Relaxed structures from a DFT study of Cl on O's site in amorphous In-Ga oxide (In:Ga = 2:1)

They can include metastable forms and reference structures, such as a clean host or a free molecule. Learned potentials proposed many of the starting structures, and made any amorphous part.

A periodic cell (ClGa24In48O107, charge +1), relaxed in r2SCAN:
180
Lattice="13.2815 0 0 0 13.2815 0 0 0 13.2815" pbc="T T T"
O 12.74 9.201 0.136
O 3.282 0.637 0.157
In 8.589 1.486 0.203
O 5.377 3.948 0.219
O 8.273 4.939 0.199
O 10.091 8.392 0.179
In 0.187 11.136 0.221
Ga 7.064 12.03 0.151
Ga 1.743 1.684 0.256
In 9.973 6.232 0.323
O 8.837 12.685 0.319
In 12.003 0.747 0.391
In 3.651 11.987 0.386
In 4.969 1.86 0.543
Ga 12.698 4.165 0.631
In 3.265 4.904 0.584
O 6.992 7.702 0.597
In 3.313 8.674 0.562
O 0.032 2.384 0.725
O 4.399 6.705 0.705
O 2.186 10.655 0.922
O 10.449 1.776 1.241
O 2.852 2.916 1.223
O 5.505 12.106 1.205
Ga 6.913 4.335 1.266
O 12.319 6.817 1.408
O 7.309 2.499 1.515
In 8.491 8.836 1.506
O 11.723 12.322 1.58
O 7.692 10.779 1.687
In 11.775 8.802 1.943
O 4.746 9.284 1.892
In 9.581 11.864 2.162
O 2.118 8.121 2.31
O 12.05 4.246 2.368
O 9.797 6.773 2.416
In 5.585 7.396 2.371
O 2.591 5.125 2.523
O 13.201 10.435 2.536
O 5.047 1.449 2.595
O 6.591 5.518 2.661
O 10.057 9.771 2.691
In 5.812 10.8 2.819
In 11.043 2.551 3.039
In 1.97 10.118 2.982
Ga 2.718 3.278 3.144
O 8.871 0.267 3.237
In 7.02 1.199 3.177
Cl 9.077 4.086 3.166
In 11.728 6.068 3.308
Ga 12.438 11.957 3.337
O 2.341 1.309 3.41
Ga 2.598 6.722 3.401
O 7.265 8.314 3.361
O 3.618 11.402 3.617
In 4.005 0.138 3.783
In 8.244 6.45 3.763
O 4.343 6.954 4.025
O 11.98 8.055 3.992
O 6.226 12.645 4.016
O 12.351 1.411 4.109
O 10.781 11.769 4.16
O 1.202 3.358 4.266
O 4.198 3.688 4.303
O 0.581 12.505 4.367
Ga 0.897 1.369 4.518
O 1.29 6.489 4.689
O 5.83 10.12 4.818
O 6.913 2.355 4.908
In 10.61 9.582 4.864
O 1.905 9.724 5.023
In 9.698 0.07 5.122
O 10.111 2.256 5.077
O 12.225 5.136 5.2
In 5.123 5.42 5.206
Ga 7.358 8.968 5.193
Ga 0.811 4.782 5.312
O 9.048 7.826 5.271
Ga 5.125 2.504 5.378
O 7.29 5.438 5.453
In 0.31 8.203 5.524
O 8.25 10.626 5.507
In 8.465 3.564 5.588
Ga 6.735 11.815 5.578
O 4.426 0.874 5.705
O 12.655 10.085 5.665
In 3.803 10.636 5.685
Ga 0.784 11.219 5.745
Ga 11.868 1.844 5.974
O 0.469 1.483 6.346
O 11.136 0.271 6.577
O 2.251 11.92 6.646
O 8.167 12.883 6.572
O 5.129 3.652 6.832
O 9.747 5.012 6.846
Ga 11.504 5.639 6.836
O 3.848 6.001 6.769
O 11.942 7.483 6.829
O 6.824 8.172 6.799
O 10.331 10 6.924
O 5.389 11.698 6.889
O 4.161 9.128 6.975
O 1.289 4.451 7.054
In 8.32 6.689 7.077
O 11.692 3.217 7.272
O 1.447 7.874 7.334
Ga 8.933 11.111 7.321
Ga 3.257 7.627 7.368
O 8.354 2.813 7.577
In 4.716 0.206 7.741
In 1.315 0.18 7.819
In 3.27 4.272 7.863
Ga 11.012 8.689 7.949
O 3.011 1.359 8.123
In 5.882 9.575 8.108
O 13.111 11.93 8.1
Ga 10.029 3.431 8.163
In 8.368 0.732 8.427
In 0.121 3.367 8.515
In 6.5 3.565 8.497
O 9.658 7.569 8.527
O 7.672 10.565 8.529
O 6.264 1.392 8.555
O 12.237 5.512 8.575
O 7.29 5.584 8.567
In 11.52 13.228 8.574
O 9.744 12.153 8.742
In 0.168 7.206 8.806
O 10.256 1.636 9.034
O 3.964 7.488 9.104
O 13.222 1.224 9.226
O 12.363 9.009 9.18
O 2.068 3.456 9.421
O 4.753 4.506 9.412
In 5.687 6.481 9.504
O 4.878 10.464 9.655
In 0.295 10.715 9.698
O 9.946 4.176 9.85
O 4.38 13.124 9.931
O 6.643 8.363 10.034
O 2.183 9.992 9.98
In 3.005 1.553 10.224
O 1.434 6.447 10.221
O 1.718 12.716 10.239
O 7.89 0.028 10.339
In 8.629 7.928 10.294
Ga 3.377 11.497 10.287
In 8.429 11.336 10.358
O 6.783 3.263 10.64
O 12.687 3.796 10.563
In 11.352 5.54 10.661
In 2.788 8.068 10.663
In 6.143 1.024 10.778
O 9.624 9.686 10.759
In 10.966 2.466 10.884
Ga 0.409 0.542 11.117
In 1.452 4.483 11.147
Ga 5.528 9.936 11.288
Ga 5.06 4.084 11.354
In 8.301 4.446 11.423
O 9.379 6.332 11.388
O 12.185 7.307 11.36
O 4.528 2.25 11.472
O 6.161 5.772 11.473
O 12.556 10.995 11.488
O 11.876 0.742 11.572
O 1.512 2.016 11.665
O 3.396 4.872 11.82
In 11.352 9.223 11.783
O 9.228 2.588 11.929
O 7.001 10.864 11.938
O 4.678 8.406 11.962
O 4.016 10.982 11.967
O 1.943 8.047 12.514
Ga 5.761 7.056 12.71
O 6.538 0.645 12.841
O 11.325 4.799 12.796
In 0.21 7.124 13.012
O 0.645 13.161 13.084
O 0.9 5.075 13.152

A periodic cell (ClGa24In48O107, charge +1), relaxed in HSE06:
180
Lattice="13.2815 0 0 0 13.2815 0 0 0 13.2815" pbc="T T T"
O 12.706 9.212 0.144
O 3.272 0.654 0.201
In 8.615 1.494 0.22
O 5.379 3.916 0.229
O 8.263 4.911 0.17
O 10.068 8.361 0.193
In 0.189 11.12 0.201
Ga 7.058 12.05 0.152
Ga 1.75 1.72 0.251
In 9.911 6.227 0.316
O 8.823 12.703 0.343
In 12.02 0.745 0.399
In 3.623 12.005 0.389
In 4.981 1.842 0.544
Ga 12.698 4.18 0.628
In 3.292 4.899 0.592
O 7.014 7.698 0.579
In 3.315 8.658 0.59
O 0.031 2.391 0.704
O 4.413 6.706 0.696
O 2.189 10.654 0.922
O 2.843 2.935 1.24
O 5.485 12.08 1.18
O 10.469 1.751 1.271
Ga 6.919 4.315 1.26
O 7.335 2.487 1.527
O 12.44 6.861 1.479
In 8.478 8.862 1.497
O 11.714 12.324 1.584
O 7.69 10.791 1.69
O 4.783 9.271 1.872
In 11.79 8.799 1.964
In 9.578 11.869 2.167
O 2.166 8.147 2.345
O 12.056 4.251 2.364
O 9.836 6.722 2.417
In 5.607 7.386 2.361
O 2.61 5.143 2.518
O 13.211 10.432 2.532
O 5.066 1.422 2.582
O 6.633 5.528 2.625
O 10.064 9.771 2.677
In 5.798 10.806 2.811
In 11.052 2.57 3.045
In 1.974 10.136 2.983
In 7.025 1.195 3.19
Ga 2.733 3.3 3.156
Cl 9.078 4.074 3.18
O 8.854 0.238 3.26
In 11.753 6.073 3.304
O 7.283 8.304 3.345
Ga 12.434 11.945 3.324
O 2.362 1.333 3.45
Ga 2.619 6.728 3.413
O 3.612 11.416 3.628
In 8.264 6.45 3.749
In 4.011 0.146 3.793
O 4.374 6.931 4.014
O 11.971 8.063 4.013
O 6.219 12.64 4.013
O 12.373 1.474 4.128
O 10.781 11.762 4.158
O 1.238 3.387 4.294
O 4.23 3.707 4.293
O 0.565 12.511 4.347
Ga 0.911 1.41 4.537
O 1.311 6.506 4.701
O 5.822 10.115 4.8
O 6.914 2.358 4.908
In 10.624 9.584 4.856
O 1.915 9.734 5.016
In 9.705 0.068 5.124
O 10.107 2.247 5.077
O 12.241 5.151 5.201
In 5.13 5.428 5.229
Ga 7.352 8.964 5.183
Ga 0.821 4.807 5.33
O 9.034 7.814 5.261
Ga 5.131 2.519 5.376
O 7.291 5.429 5.431
In 0.315 8.211 5.528
O 8.227 10.621 5.517
In 8.466 3.556 5.587
Ga 6.723 11.805 5.571
O 4.433 0.893 5.7
O 12.669 10.087 5.672
In 3.807 10.634 5.701
Ga 0.797 11.224 5.706
Ga 11.872 1.848 5.979
O 0.472 1.474 6.357
O 11.144 0.273 6.569
O 2.228 11.918 6.649
O 8.179 12.877 6.568
O 5.111 3.651 6.838
O 9.747 5.007 6.845
Ga 11.501 5.631 6.836
O 3.854 6.007 6.783
O 11.954 7.468 6.821
O 6.818 8.168 6.782
O 10.322 9.985 6.904
O 5.37 11.723 6.866
O 4.168 9.135 7
O 1.289 4.456 7.071
In 8.301 6.682 7.058
O 11.694 3.215 7.281
O 1.453 7.864 7.331
Ga 8.926 11.1 7.313
Ga 3.263 7.632 7.388
O 8.353 2.812 7.573
In 4.712 0.225 7.729
In 1.299 0.169 7.833
In 3.266 4.281 7.871
Ga 11.011 8.67 7.921
O 2.994 1.341 8.128
In 5.893 9.533 8.142
Ga 10.024 3.43 8.159
O 13.096 11.941 8.161
In 8.358 0.723 8.412
O 6.264 1.396 8.546
In 0.119 3.363 8.525
In 6.492 3.558 8.492
O 7.254 5.567 8.519
O 9.639 7.574 8.493
O 7.661 10.563 8.52
O 12.226 5.519 8.583
In 11.503 13.224 8.561
O 9.74 12.136 8.735
In 0.173 7.188 8.784
O 10.241 1.62 9.024
O 3.941 7.463 9.132
O 12.363 8.976 9.15
O 13.202 1.232 9.227
O 2.059 3.469 9.425
O 4.748 4.491 9.412
In 5.676 6.456 9.501
O 4.863 10.448 9.663
In 0.258 10.672 9.698
O 9.965 4.156 9.853
O 4.389 13.125 9.902
O 6.656 8.306 9.964
O 2.159 10.006 9.989
In 3.005 1.551 10.215
O 1.41 6.48 10.243
O 1.735 12.749 10.232
O 7.868 0.008 10.306
In 8.63 7.908 10.262
In 8.415 11.322 10.338
Ga 3.358 11.518 10.26
O 6.79 3.272 10.633
O 12.682 3.8 10.571
In 11.354 5.533 10.683
In 2.777 8.096 10.674
In 6.141 1.013 10.767
O 9.587 9.667 10.788
In 10.975 2.439 10.855
Ga 0.414 0.544 11.118
In 1.452 4.51 11.14
Ga 5.476 10.013 11.329
O 4.537 2.235 11.447
Ga 5.057 4.076 11.351
In 8.324 4.41 11.411
O 9.359 6.311 11.36
O 12.152 7.312 11.386
O 6.118 5.778 11.474
O 12.54 10.952 11.482
O 11.888 0.75 11.587
O 1.524 2.003 11.661
O 3.386 4.83 11.839
In 11.312 9.211 11.813
O 9.267 2.575 11.942
O 6.988 10.891 11.932
O 4.685 8.45 11.975
O 3.985 11.05 11.952
O 1.95 8.049 12.532
Ga 5.763 7.083 12.698
O 6.538 0.654 12.832
O 11.32 4.853 12.825
In 0.201 7.135 13.008
O 0.882 5.088 13.129
O 0.636 13.136 13.077

A periodic cell (ClGa24In48O107, charge -1), relaxed in r2SCAN:
180
Lattice="13.2815 0 0 0 13.2815 0 0 0 13.2815" pbc="T T T"
In 0.322 10.892 -0.001
O 5.488 3.911 0.136
O 10.153 8.429 0.125
Ga 7.041 12.217 0.142
O 8.415 4.692 0.188
In 9.715 6.326 0.246
In 12.197 0.713 0.266
Ga 1.867 1.789 0.33
O 3.262 0.638 0.421
O 7.28 7.545 0.432
In 3.668 11.989 0.415
In 9.109 1.82 0.515
Ga 12.535 3.892 0.536
In 3.118 5.069 0.537
O 8.767 12.958 0.463
In 4.999 1.878 0.567
O 4.513 6.675 0.719
In 3.306 8.619 0.657
O 2.25 10.562 0.894
O 0.254 2.166 1.056
O 3.009 3.058 1.206
Ga 6.954 4.288 1.243
O 5.498 12.136 1.272
In 8.5 8.928 1.427
O 7.399 2.489 1.577
O 7.705 10.84 1.644
O 12.823 6.935 1.728
O 4.994 9.223 1.697
O 11.536 12.68 1.723
In 11.778 8.74 1.889
O 13.082 10.515 2.249
In 9.535 11.91 2.173
O 11.954 4.122 2.284
O 9.891 6.823 2.332
In 5.638 7.344 2.394
O 2.631 5.271 2.524
O 2.293 8.301 2.495
O 5.074 1.52 2.646
O 6.722 5.535 2.58
O 10.076 9.804 2.619
In 10.944 2.27 2.824
In 5.815 10.774 2.798
In 1.797 10.301 3.021
Ga 2.818 3.412 3.109
In 7.035 1.179 3.204
In 11.792 5.976 3.233
Ga 12.395 12.006 3.249
O 7.308 8.332 3.306
O 8.84 0.209 3.362
O 2.386 1.439 3.436
Cl 9.257 4.216 3.352
Ga 2.65 6.823 3.492
O 3.595 11.411 3.566
In 8.33 6.488 3.726
In 3.988 0.156 3.752
O 11.935 8.047 4.022
O 6.187 12.629 4.019
O 12.38 1.453 4.103
O 4.428 6.973 4.077
O 1.262 3.545 4.2
O 10.805 11.728 4.192
O 0.659 12.241 4.187
O 4.243 3.793 4.301
Ga 0.904 1.688 4.444
O 1.393 6.554 4.811
In 10.624 9.575 4.82
O 5.777 10.075 4.784
O 6.917 2.37 4.922
O 1.867 9.711 5.04
O 10.079 2.168 5.127
In 9.734 0.014 5.203
O 12.272 5.167 5.201
Ga 7.329 8.958 5.176
Ga 5.123 2.541 5.335
In 5.142 5.484 5.344
O 9.02 7.84 5.261
Ga 0.843 4.865 5.363
O 7.293 5.455 5.445
O 8.185 10.623 5.5
In 8.486 3.542 5.617
In 0.263 8.185 5.571
In 3.775 10.602 5.647
Ga 6.701 11.808 5.573
O 4.427 0.909 5.673
O 12.624 10.052 5.74
Ga 0.744 11.194 5.766
Ga 11.849 1.843 5.948
O 0.494 1.563 6.264
O 11.222 0.24 6.614
O 2.245 11.935 6.596
O 8.154 12.856 6.607
O 5.096 3.68 6.815
Ga 11.492 5.602 6.836
O 11.893 7.446 6.832
O 6.771 8.149 6.771
O 9.734 4.993 6.876
O 3.806 6.044 6.862
O 10.268 9.985 6.873
O 5.35 11.688 6.863
O 4.091 9.141 7.017
O 1.279 4.42 7.08
In 8.29 6.671 7.05
O 11.67 3.209 7.267
Ga 8.897 11.096 7.327
O 1.36 7.907 7.448
Ga 3.168 7.658 7.479
O 8.346 2.805 7.616
In 1.314 0.229 7.704
In 4.703 0.214 7.708
In 3.233 4.265 7.893
Ga 10.964 8.68 7.889
O 13.143 11.926 8.02
O 3.013 1.396 8.071
In 5.84 9.528 8.131
Ga 10.032 3.387 8.205
In 8.355 0.72 8.44
O 6.24 1.398 8.524
In 0.073 3.353 8.545
In 6.457 3.557 8.471
O 7.24 5.575 8.536
O 9.613 7.563 8.492
O 7.648 10.509 8.523
O 12.213 5.471 8.579
In 11.543 13.202 8.644
O 9.749 12.112 8.753
In 0.072 7.206 8.94
O 0.013 1.211 9.148
O 10.254 1.601 9.05
O 12.29 9.063 9.113
O 3.953 7.553 9.182
O 2.035 3.41 9.44
O 4.706 4.505 9.412
In 5.64 6.456 9.504
In 0.357 10.665 9.566
O 4.888 10.485 9.678
O 9.923 4.097 9.911
O 4.347 13.132 9.883
O 6.606 8.334 10.007
O 1.493 6.346 10.149
O 2.169 9.89 10.139
O 1.731 12.611 10.139
In 2.983 1.55 10.182
In 8.579 7.892 10.253
Ga 3.367 11.483 10.272
O 7.792 13.231 10.274
In 8.399 11.293 10.35
O 6.696 3.254 10.587
O 12.648 3.751 10.592
In 11.314 5.477 10.684
In 6.119 1.043 10.775
In 2.756 7.937 10.804
O 9.583 9.633 10.754
In 10.898 2.313 11
Ga 0.461 0.388 11.087
In 1.428 4.432 11.143
O 12.303 7.28 11.081
O 9.299 6.281 11.343
Ga 5.502 10.001 11.348
O 11.9 0.469 11.352
Ga 5.038 4.076 11.395
In 8.263 4.318 11.389
O 12.606 10.858 11.362
O 4.45 2.256 11.469
O 6.157 5.772 11.467
In 11.391 9.142 11.63
O 1.509 1.89 11.711
O 8.964 2.344 11.828
O 3.382 4.902 11.807
O 4.688 8.442 12.019
O 7.007 10.896 11.991
O 4.015 11.059 11.965
Ga 5.824 7.09 12.701
O 2.009 7.596 12.705
O 6.271 0.558 12.776
O 11.521 5.369 12.893
O 0.657 12.909 12.945
In 0.033 6.865 13.009
O 11.323 2.598 13.081
O 0.848 4.816 13.148
O 12.766 9.004 13.274

A periodic cell (ClGa24In48O107, charge -1), relaxed in HSE06:
180
Lattice="13.2815 0 0 0 13.2815 0 0 0 13.2815" pbc="T T T"
O 12.711 9.005 0.007
In 0.31 10.866 0.003
O 5.521 3.877 0.134
O 10.098 8.407 0.121
Ga 7.03 12.217 0.144
O 8.412 4.731 0.182
In 9.757 6.31 0.249
In 12.233 0.715 0.276
Ga 1.891 1.809 0.326
O 3.272 0.65 0.434
In 3.636 12.002 0.406
Ga 12.562 3.901 0.524
In 3.109 5.055 0.546
O 7.187 7.586 0.481
O 8.747 12.95 0.486
In 9.138 1.788 0.566
In 5.014 1.867 0.572
O 4.476 6.678 0.711
In 3.288 8.611 0.674
O 2.245 10.566 0.894
O 0.287 2.158 1.069
O 3.027 3.063 1.223
Ga 6.976 4.276 1.246
O 5.473 12.088 1.238
In 8.48 8.925 1.429
O 7.439 2.492 1.607
O 12.794 6.933 1.707
O 4.947 9.212 1.741
O 7.695 10.83 1.655
O 11.533 12.662 1.7
In 11.768 8.732 1.902
O 13.089 10.487 2.238
In 9.522 11.903 2.178
O 11.974 4.137 2.267
O 9.901 6.794 2.336
In 5.653 7.337 2.367
O 2.626 5.271 2.523
O 2.268 8.297 2.494
O 5.097 1.489 2.632
O 6.743 5.534 2.568
O 10.073 9.797 2.607
In 10.975 2.299 2.803
In 5.793 10.776 2.794
In 1.809 10.303 3.013
Ga 2.834 3.424 3.127
In 7.045 1.183 3.225
In 11.798 5.977 3.23
Ga 12.383 11.968 3.215
O 7.307 8.32 3.308
O 8.815 0.166 3.384
Cl 9.295 4.227 3.398
O 2.403 1.464 3.478
Ga 2.657 6.825 3.487
O 3.581 11.436 3.588
In 8.33 6.486 3.72
In 3.995 0.171 3.769
O 4.44 6.949 4.048
O 11.937 8.053 4.016
O 6.177 12.629 4.014
O 12.39 1.531 4.114
O 0.645 12.218 4.143
O 1.295 3.573 4.234
O 10.807 11.716 4.182
O 4.276 3.802 4.297
Ga 0.913 1.733 4.468
O 1.4 6.57 4.81
In 10.634 9.568 4.817
O 5.767 10.081 4.774
O 6.924 2.382 4.927
O 1.879 9.709 5.023
O 10.065 2.155 5.146
In 9.742 0.013 5.2
O 12.282 5.186 5.203
Ga 7.322 8.959 5.169
Ga 5.136 2.558 5.349
In 5.149 5.493 5.34
O 9.01 7.832 5.252
Ga 0.85 4.891 5.384
O 7.29 5.451 5.437
O 8.161 10.623 5.512
In 8.492 3.537 5.634
In 0.266 8.186 5.573
Ga 6.686 11.804 5.565
O 4.441 0.93 5.676
O 12.636 10.047 5.74
In 3.775 10.606 5.661
Ga 0.756 11.183 5.71
Ga 11.843 1.849 5.953
O 0.489 1.552 6.273
O 11.226 0.239 6.607
O 2.205 11.925 6.593
O 8.166 12.857 6.604
O 5.089 3.684 6.831
Ga 11.482 5.611 6.833
O 11.887 7.449 6.805
O 6.768 8.15 6.759
O 5.327 11.72 6.841
O 9.733 4.989 6.885
O 3.814 6.051 6.851
O 10.26 9.982 6.855
In 8.275 6.67 7.037
O 4.099 9.151 7.034
O 1.289 4.426 7.093
O 11.674 3.207 7.282
Ga 8.89 11.095 7.318
O 1.367 7.88 7.437
Ga 3.178 7.662 7.481
O 8.353 2.804 7.63
In 1.287 0.209 7.714
In 4.704 0.233 7.705
In 3.245 4.291 7.9
Ga 10.963 8.675 7.866
O 2.989 1.353 8.08
O 13.111 11.939 8.089
Ga 10.039 3.38 8.219
In 5.852 9.495 8.157
In 8.351 0.715 8.434
O 6.241 1.405 8.525
In 0.09 3.337 8.541
In 6.461 3.557 8.482
O 7.217 5.566 8.501
O 9.599 7.575 8.464
O 7.632 10.522 8.511
O 12.202 5.499 8.575
In 11.526 13.21 8.637
O 9.74 12.107 8.748
In 0.077 7.205 8.929
O 0.006 1.223 9.142
O 10.246 1.59 9.066
O 12.299 9.042 9.08
O 3.944 7.522 9.188
O 2.053 3.422 9.437
O 4.715 4.498 9.418
In 5.643 6.438 9.508
In 0.327 10.648 9.58
O 4.886 10.467 9.688
O 9.955 4.072 9.934
O 4.354 13.131 9.866
O 6.631 8.285 9.95
O 2.162 9.907 10.094
O 1.736 12.621 10.139
In 2.985 1.55 10.172
O 1.479 6.388 10.176
In 8.592 7.867 10.236
Ga 3.359 11.495 10.243
In 8.383 11.285 10.33
O 7.781 13.225 10.257
O 6.727 3.267 10.595
O 12.682 3.775 10.569
In 11.331 5.474 10.681
In 6.117 1.032 10.771
In 2.756 7.985 10.791
O 9.556 9.622 10.759
In 10.926 2.3 11.009
Ga 0.473 0.377 11.094
In 1.44 4.466 11.121
O 12.274 7.292 11.094
O 9.303 6.263 11.331
O 11.921 0.464 11.362
O 4.469 2.25 11.432
Ga 5.051 4.071 11.404
In 8.303 4.283 11.413
Ga 5.466 10.056 11.38
O 12.598 10.812 11.373
O 6.116 5.787 11.475
O 1.529 1.864 11.712
In 11.351 9.133 11.653
O 3.379 4.862 11.829
O 9.019 2.342 11.89
O 3.98 11.1 11.949
O 4.682 8.475 12.018
O 6.997 10.915 11.981
Ga 5.787 7.104 12.696
O 1.979 7.682 12.678
O 6.264 0.555 12.772
O 11.535 5.367 12.878
O 0.652 12.871 12.945
In 0.033 6.886 12.998
O 11.409 2.598 13.051
O 0.859 4.841 13.131
